Relaxed structures from a DFT study of W(CO)6 adsorbed on a free monolayer of MoS2

They can include metastable forms and reference structures, such as a clean host or a free molecule. Learned potentials proposed many of the starting structures, and made any amorphous part.

A slab (C6Mo16O6S32W), relaxed in r2SCAN+rVV10 with the first atom held:
61
Lattice="12.6927 0 0 -6.3464 10.9922 0 0 0 24" pbc="T T F"
S 1.587 0.916 5
S 4.763 0.916 5.002
S 7.933 0.916 5.006
S 11.105 0.915 5.004
S 0.002 3.666 5.002
S 3.174 3.667 5.002
S 6.348 3.664 5.003
S 9.52 3.664 5.003
S -1.584 6.413 5.003
S 1.588 6.412 5.006
S 4.761 6.415 5.005
S 7.933 6.413 5.003
S -3.173 9.161 5.002
S 0.003 9.159 5.005
S 3.174 9.161 5.007
S 6.347 9.162 5.006
Mo 0 1.834 6.555
Mo 3.174 1.833 6.554
Mo 6.347 1.833 6.561
Mo 9.52 1.833 6.56
Mo -1.586 4.581 6.557
Mo 1.588 4.58 6.561
Mo 4.762 4.581 6.557
Mo 7.934 4.581 6.558
Mo -3.172 7.329 6.558
Mo 0.002 7.328 6.561
Mo 3.174 7.329 6.562
Mo 6.348 7.33 6.561
Mo -4.758 10.078 6.56
Mo -1.586 10.075 6.556
Mo 1.587 10.077 6.562
Mo 4.761 10.077 6.561
S 1.587 0.922 8.11
S 4.756 0.913 8.111
S 7.933 0.918 8.118
S 11.108 0.918 8.115
S -0.002 3.663 8.112
S 3.179 3.662 8.111
S 6.348 3.667 8.113
S 9.52 3.666 8.114
S -1.586 6.412 8.114
S 1.587 6.411 8.118
S 4.762 6.412 8.116
S 7.935 6.413 8.115
S -3.17 9.16 8.112
S -0.001 9.161 8.115
S 3.174 9.161 8.117
S 6.349 9.162 8.117
O 5.812 2.076 11.112
O 1.6 4.021 11.101
O -4.33 10.383 11.101
C 2.426 0.278 11.694
C 4.837 1.984 11.702
C 2.159 3.22 11.695
W 3.136 1.825 12.836
C 4.093 0.464 14.029
C 1.474 1.672 14.021
C 3.829 3.336 14.032
O 0.55 1.587 14.688
O 4.214 4.175 14.706
O -1.723 10.7 14.701

A slab (C6Mo16O6S32W), relaxed in r2SCAN+rVV10 with the first atom held:
61
Lattice="12.6927 0 0 -6.3464 10.9922 0 0 0 24" pbc="T T F"
S 1.587 0.916 5
S 4.762 0.917 4.998
S 7.936 0.917 4.999
S 11.108 0.917 4.998
S 0.002 3.667 5
S 3.177 3.664 5
S 6.349 3.667 5.001
S 9.522 3.666 5.002
S -1.587 6.413 5.001
S 1.589 6.414 4.998
S 4.762 6.412 5.002
S 7.935 6.413 5.003
S -3.172 9.161 5.002
S 0.001 9.162 4.999
S 3.175 9.16 4.999
S 6.349 9.16 5.001
Mo 0.001 1.834 6.554
Mo 3.175 1.831 6.554
Mo 6.349 1.833 6.553
Mo 9.522 1.833 6.556
Mo -1.584 4.582 6.557
Mo 1.59 4.582 6.554
Mo 4.762 4.581 6.557
Mo 7.936 4.581 6.558
Mo -3.172 7.33 6.558
Mo 0.001 7.33 6.553
Mo 3.175 7.329 6.555
Mo 6.348 7.329 6.558
Mo -4.759 10.077 6.557
Mo -1.585 10.078 6.555
Mo 1.589 10.077 6.555
Mo 4.762 10.077 6.554
S 1.584 0.919 8.11
S 4.765 0.918 8.108
S 7.935 0.917 8.11
S 11.108 0.914 8.108
S 0.006 3.668 8.109
S 3.175 3.66 8.109
S 6.349 3.664 8.112
S 9.523 3.664 8.113
S -1.583 6.414 8.112
S 1.586 6.415 8.108
S 4.76 6.413 8.113
S 7.935 6.413 8.114
S -3.171 9.163 8.113
S 0.002 9.161 8.11
S 3.175 9.161 8.11
S 6.347 9.162 8.112
O 3.194 0.611 11.087
O -1.064 2.452 11.086
O 2.66 5.222 11.077
C 2.614 1.398 11.679
C -0.094 2.565 11.679
C 2.271 4.327 11.673
W 1.598 2.767 12.818
C 0.944 1.237 14.011
C 3.256 2.969 14.003
C 0.601 4.104 14.005
O 0.579 0.386 14.68
O 4.178 3.083 14.667
O 0.046 4.848 14.671

A slab (C6Mo16O6S32W), relaxed in r2SCAN+rVV10 with the first atom held:
61
Lattice="12.6927 0 0 -6.3464 10.9922 0 0 0 24" pbc="T T F"
S 1.587 0.916 5
S 4.759 0.916 5.003
S 7.931 0.916 5.001
S 11.105 0.917 4.998
S -0.002 3.665 4.998
S 3.175 3.665 5.001
S 6.343 3.665 5.002
S 9.518 3.665 4.998
S -1.588 6.415 5.001
S 1.587 6.415 5.001
S 4.759 6.413 5.008
S 7.93 6.415 5.002
S -3.174 9.161 5.003
S -0.002 9.161 5.003
S 3.171 9.159 5.002
S 6.347 9.159 5.002
Mo -0.001 1.833 6.554
Mo 3.172 1.833 6.557
Mo 6.345 1.833 6.558
Mo 9.518 1.833 6.554
Mo -1.588 4.581 6.554
Mo 1.585 4.58 6.552
Mo 4.758 4.58 6.561
Mo 7.932 4.58 6.553
Mo -3.174 7.329 6.557
Mo -0.001 7.329 6.557
Mo 3.172 7.329 6.561
Mo 6.346 7.329 6.561
Mo -4.761 10.077 6.557
Mo -1.588 10.077 6.559
Mo 1.585 10.077 6.558
Mo 4.759 10.078 6.553
S 1.585 0.917 8.111
S 4.758 0.918 8.114
S 7.933 0.917 8.112
S 11.105 0.917 8.109
S -0.001 3.665 8.109
S 3.167 3.665 8.11
S 6.35 3.665 8.111
S 9.519 3.665 8.11
S -1.588 6.412 8.112
S 1.583 6.408 8.111
S 4.758 6.413 8.121
S 7.934 6.409 8.111
S -3.175 9.161 8.114
S 0 9.161 8.115
S 3.175 9.165 8.111
S 6.343 9.165 8.111
O 4.721 3.748 11.087
O 7.04 7.724 11.093
O 2.431 7.756 11.087
C 4.721 4.715 11.697
C 6.199 7.246 11.702
C 3.265 7.266 11.697
W 4.724 6.408 12.851
C 3.27 5.58 14.031
C 6.159 5.563 14.043
C 4.73 8.075 14.04
O 2.46 5.119 14.692
O 6.957 5.093 14.711
O 4.733 9.003 14.707

A slab (C6Mo16O6S32W), relaxed in r2SCAN+rVV10 with the first atom held:
61
Lattice="12.6927 0 0 -6.3464 10.9922 0 0 0 24" pbc="T T F"
S 1.587 0.916 5
S 4.76 0.916 4.998
S 7.935 0.916 5.001
S 11.106 0.916 5.002
S -0.002 3.665 5.001
S 3.173 3.664 4.998
S 6.349 3.665 5
S 9.52 3.664 5.005
S -1.586 6.412 5.005
S 1.586 6.413 5.001
S 4.761 6.413 5.001
S 7.934 6.412 5.005
S -3.173 9.158 5.001
S 0.001 9.159 5.001
S 3.174 9.16 5.003
S 6.346 9.159 5.002
Mo 0.001 1.832 6.555
Mo 3.174 1.832 6.555
Mo 6.346 1.832 6.554
Mo 9.52 1.831 6.559
Mo -1.586 4.58 6.56
Mo 1.587 4.579 6.554
Mo 4.76 4.579 6.554
Mo 7.933 4.58 6.559
Mo -3.173 7.328 6.56
Mo 0.001 7.328 6.559
Mo 3.173 7.327 6.557
Mo 6.346 7.328 6.559
Mo -4.759 10.076 6.555
Mo -1.587 10.076 6.555
Mo 1.586 10.076 6.557
Mo 4.761 10.076 6.558
S 1.588 0.916 8.111
S 4.76 0.916 8.11
S 7.929 0.916 8.11
S 11.11 0.916 8.111
S 0.002 3.663 8.112
S 3.174 3.664 8.11
S 6.345 3.663 8.111
S 9.52 3.663 8.116
S -1.585 6.412 8.116
S 1.589 6.408 8.111
S 4.758 6.408 8.11
S 7.932 6.412 8.116
S -3.173 9.162 8.112
S -0.002 9.163 8.111
S 3.173 9.16 8.116
S 6.349 9.163 8.111
O 9.499 0.802 11.071
O 0.845 7.812 11.093
O 5.459 7.801 11.071
C 1.687 8.293 11.698
C 4.624 8.286 11.683
C 3.157 10.829 11.683
W 3.164 9.139 12.84
C 3.167 7.472 14.031
C 1.727 9.979 14.033
C 4.62 9.976 14.012
O 3.169 6.544 14.697
O 0.927 10.448 14.7
O 5.432 10.443 14.665
